Relaxed structures: Hg0.4375Zn0.5625Se0.9375Te0.0625/MgS0.25Se0.75 on CdS0.9375Se0.0625(001)

Each layer is strained to the substrate's lattice, and an alloy is one quasirandom cell.

Bulk Hg0.4375Zn0.5625Se0.9375Te0.0625, strained in its (001) plane (7 Hg, 15 Se, 1 Te and 9 Zn atoms), relaxed in r2SCAN+rVV10:
32
Lattice="8.3127 0 0 0 8.3127 0 0 0 11.8193" pbc="T T T"
Zn 4.181 4.188 0.706
Hg 4.167 8.251 0.663
Hg 8.31 4.177 0.8
Hg 8.293 8.297 0.797
Se 2.237 4.28 2.216
Se 6.089 4.296 2.24
Se 2.108 8.209 2.368
Se 6.198 8.213 2.397
Hg 2.132 2.139 3.769
Hg 6.189 2.152 3.775
Zn 2.125 6.203 3.774
Zn 6.198 6.207 3.777
Se 8.307 6.082 5.067
Se 4.174 6.218 5.21
Se 0.004 2.191 5.345
Se 4.158 2.066 5.461
Zn 4.181 8.238 6.646
Zn 4.183 4.195 6.65
Zn 8.285 4.224 6.685
Hg 8.269 8.203 6.688
Se 2.095 4.279 7.955
Se 6.215 4.158 8.067
Se 2.223 8.213 8.091
Se 6.075 0.004 8.201
Zn 2.231 6.201 9.444
Hg 2.091 2.139 9.546
Zn 6.194 2.12 9.526
Zn 6.094 6.196 9.451
Te 0.011 6.241 10.789
Se 4.158 6.084 10.944
Se 8.176 2.079 10.971
Se 4.276 2.201 11.088

Bulk MgS0.25Se0.75, strained in its (001) plane (16 Mg, 4 S and 12 Se atoms), relaxed in r2SCAN+rVV10:
32
Lattice="8.3127 0 0 0 8.3127 0 0 0 11.6675" pbc="T T T"
Mg 0.06 0.068 0.739
Mg 4.094 0.066 0.749
Mg 0.004 4.096 0.666
Mg 4.154 4.085 0.685
S 2.069 0.037 2.169
Se 6.242 0.038 2.161
Se 2.069 4.12 2.167
Se 6.245 4.12 2.159
Mg 2.075 6.294 3.538
Mg 2.018 2.019 3.644
Mg 6.236 6.235 3.593
Mg 6.295 2.078 3.699
S 0.013 2.07 5.088
Se 4.143 2.073 5.086
Se 0.013 6.24 5.08
Se 4.142 6.241 5.075
Mg 8.312 0.063 6.52
Mg 0.002 4.09 6.514
Mg 4.158 0.004 6.581
Mg 4.154 4.154 6.575
Se 2.063 0.037 8.04
Se 6.25 0.04 8.046
Se 2.062 4.122 8.043
Se 6.25 4.113 8.053
Mg 2.074 6.237 9.469
Mg 6.24 6.239 9.478
Mg 2.079 2.078 9.591
Mg 6.235 2.067 9.626
S 0.014 2.063 10.956
S 4.143 2.06 10.959
Se 4.149 6.248 10.966
Se 0.008 6.256 10.965

A superlattice of the two layers (12 Hg, 24 Mg, 6 S, 41 Se, 1 Te and 12 Zn atoms), relaxed in r2SCAN:
96
Lattice="8.3127 0 0 0 8.3127 0 0 0 35.2416" pbc="T T T"
Hg 0.031 4.167 0.708
Zn 4.13 4.198 0.727
Hg 0.006 8.303 0.735
Hg 4.153 8.255 0.747
Se 2.201 4.295 2.233
Se 6.118 4.299 2.175
Se 2.069 8.198 2.393
Se 6.247 8.218 2.371
Hg 6.21 2.176 3.742
Zn 6.205 6.198 3.742
Hg 2.111 2.141 3.766
Zn 2.113 6.2 3.802
Se 8.292 6.085 5.076
Se 4.186 6.218 5.192
Se 8.307 2.191 5.35
Se 4.169 2.069 5.423
Zn 4.186 4.19 6.642
Zn 4.184 8.248 6.633
Zn 8.283 4.225 6.681
Hg 8.268 8.204 6.697
Se 2.099 4.278 7.942
Se 6.213 4.159 8.058
Se 2.231 8.214 8.085
Se 6.068 0.007 8.199
Zn 2.233 6.197 9.439
Zn 6.093 6.195 9.446
Hg 2.083 2.144 9.547
Zn 6.193 2.127 9.519
Te 0.009 6.237 10.779
Se 4.161 6.071 10.94
Se 8.169 2.077 10.966
Se 4.279 2.221 11.08
Hg 4.174 8.261 12.439
Zn 4.188 4.191 12.548
Hg 8.277 4.176 12.615
Hg 8.277 8.29 12.615
Se 2.216 4.268 14.026
Se 6.091 4.287 14.112
Se 2.118 8.21 14.134
Se 6.179 8.198 14.199
Zn 2.115 6.208 15.546
Hg 2.133 2.12 15.566
Hg 6.188 2.108 15.621
Zn 6.199 6.225 15.636
Se 0.026 6.212 16.908
Se 4.128 6.238 17.007
Se 0.024 2.067 17.173
Se 4.136 2.067 17.287
Mg 0.01 4.209 18.509
Mg 0.076 8.226 18.525
Mg 4.147 4.219 18.59
Mg 4.086 8.241 18.632
Se 2.05 4.185 20.035
Se 6.263 4.181 20.012
S 2.048 8.28 20.011
Se 6.27 8.278 19.982
Mg 2.008 2.009 21.407
Mg 6.309 2.063 21.451
Mg 6.251 6.241 21.503
Mg 2.064 6.301 21.458
Se 4.148 2.067 22.837
S 0.013 2.065 22.863
Se 4.146 6.242 22.937
Se 0.014 6.243 22.967
Mg 0.002 0.095 24.329
Mg 0.009 4.059 24.313
Mg 4.161 0.036 24.376
Mg 4.156 4.119 24.364
Se 2.068 0.048 25.826
Se 6.251 0.046 25.83
Se 2.067 4.113 25.831
Se 6.254 4.111 25.834
Mg 2.068 6.24 27.239
Mg 6.25 6.244 27.254
Mg 2.074 2.076 27.371
Mg 6.244 2.067 27.387
S 0.012 2.056 28.72
S 4.15 2.065 28.693
Se 0.011 6.264 28.745
Se 4.151 6.257 28.721
Mg 4.098 0.091 30.145
Mg 0.007 4.086 30.087
Mg 4.157 4.079 30.078
Mg 0.057 0.081 30.186
Se 6.237 4.096 31.55
S 2.096 0.063 31.577
Se 6.214 0.066 31.589
Se 2.084 4.097 31.553
Mg 6.204 6.224 32.947
Mg 2.113 6.289 32.875
Mg 2.041 2.03 33.071
Mg 6.279 2.097 33.145
Se 0.023 6.254 34.304
S 0.024 2.065 34.449
Se 4.135 6.113 34.43
Se 4.137 2.187 34.563
